Relaxed structures: Sr4WSnO8

In Sr4WSnO8, every Sr atom was replaced by Ca or Ba. Each began in the structure of Sr4WSnO8, and the atoms and the lattice relaxed within its symmetry.

Sr4WSnO8 (P4/mmm), relaxed in SCAN (VASP):
{"group": "P4/mmm", "cell": {"a": 3.967, "c": 12.799}, "sites": [["O", "2e", 0, 0.5, 0.5], ["O", "2f", 0, 0.5, 0], ["O", "2g", 0, 0, 0.163], ["O", "2h", 0.5, 0.5, 0.3367], ["Sn", "1d", 0.5, 0.5, 0.5], ["Sr", "2g", 0, 0, 0.3519], ["Sr", "2h", 0.5, 0.5, 0.1479], ["W", "1a", 0, 0, 0]]}

Ca4WSnO8 (P4/mmm), unstable to distortion according to a learned potential, relaxed in PBEsol (VASP):
{"group": "P4/mmm", "cell": {"a": 3.928, "c": 12.052}, "sites": [["Ca", "2g", 0, 0, 0.3508], ["Ca", "2h", 0.5, 0.5, 0.1484], ["O", "2e", 0, 0.5, 0.5], ["O", "2f", 0, 0.5, 0], ["O", "2g", 0, 0, 0.1706], ["O", "2h", 0.5, 0.5, 0.3285], ["Sn", "1d", 0.5, 0.5, 0.5], ["W", "1a", 0, 0, 0]]}

Ba4WSnO8 (P4/mmm), relaxed in PBEsol (VASP) (doubtful: two programs disagree under PBEsol):
{"group": "P4/mmm", "cell": {"a": 4.053, "c": 13.344}, "sites": [["Ba", "2g", 0, 0, 0.352], ["Ba", "2h", 0.5, 0.5, 0.1469], ["O", "2e", 0, 0.5, 0.5], ["O", "2f", 0, 0.5, 0], ["O", "2g", 0, 0, 0.155], ["O", "2h", 0.5, 0.5, 0.3425], ["Sn", "1d", 0.5, 0.5, 0.5], ["W", "1a", 0, 0, 0]]}

Ba4WSnO8 (P4/mmm), relaxed in SCAN (VASP):
{"group": "P4/mmm", "cell": {"a": 4.058, "c": 13.477}, "sites": [["Ba", "2g", 0, 0, 0.3521], ["Ba", "2h", 0.5, 0.5, 0.1471], ["O", "2e", 0, 0.5, 0.5], ["O", "2f", 0, 0.5, 0], ["O", "2g", 0, 0, 0.154], ["O", "2h", 0.5, 0.5, 0.3444], ["Sn", "1d", 0.5, 0.5, 0.5], ["W", "1a", 0, 0, 0]]}

Ca4WSnO8 (P4/mmm), held on the lattice of Sr4WSnO8, relaxed in r2SCAN (VASP):
{"group": "P4/mmm", "cell": {"a": 3.981, "c": 12.819}, "sites": [["Ca", "2g", 0, 0, 0.3484], ["Ca", "2h", 0.5, 0.5, 0.1522], ["O", "2e", 0, 0.5, 0.5], ["O", "2f", 0, 0.5, 0], ["O", "2g", 0, 0, 0.1668], ["O", "2h", 0.5, 0.5, 0.3331], ["Sn", "1d", 0.5, 0.5, 0.5], ["W", "1a", 0, 0, 0]]}

Ca4WSnO8 (P4/mmm), held on the lattice of Sr4WSnO8, relaxed in PBEsol (VASP):
{"group": "P4/mmm", "cell": {"a": 3.972, "c": 12.717}, "sites": [["Ca", "2g", 0, 0, 0.3473], ["Ca", "2h", 0.5, 0.5, 0.1523], ["O", "2e", 0, 0.5, 0.5], ["O", "2f", 0, 0.5, 0], ["O", "2g", 0, 0, 0.1666], ["O", "2h", 0.5, 0.5, 0.3309], ["Sn", "1d", 0.5, 0.5, 0.5], ["W", "1a", 0, 0, 0]]}
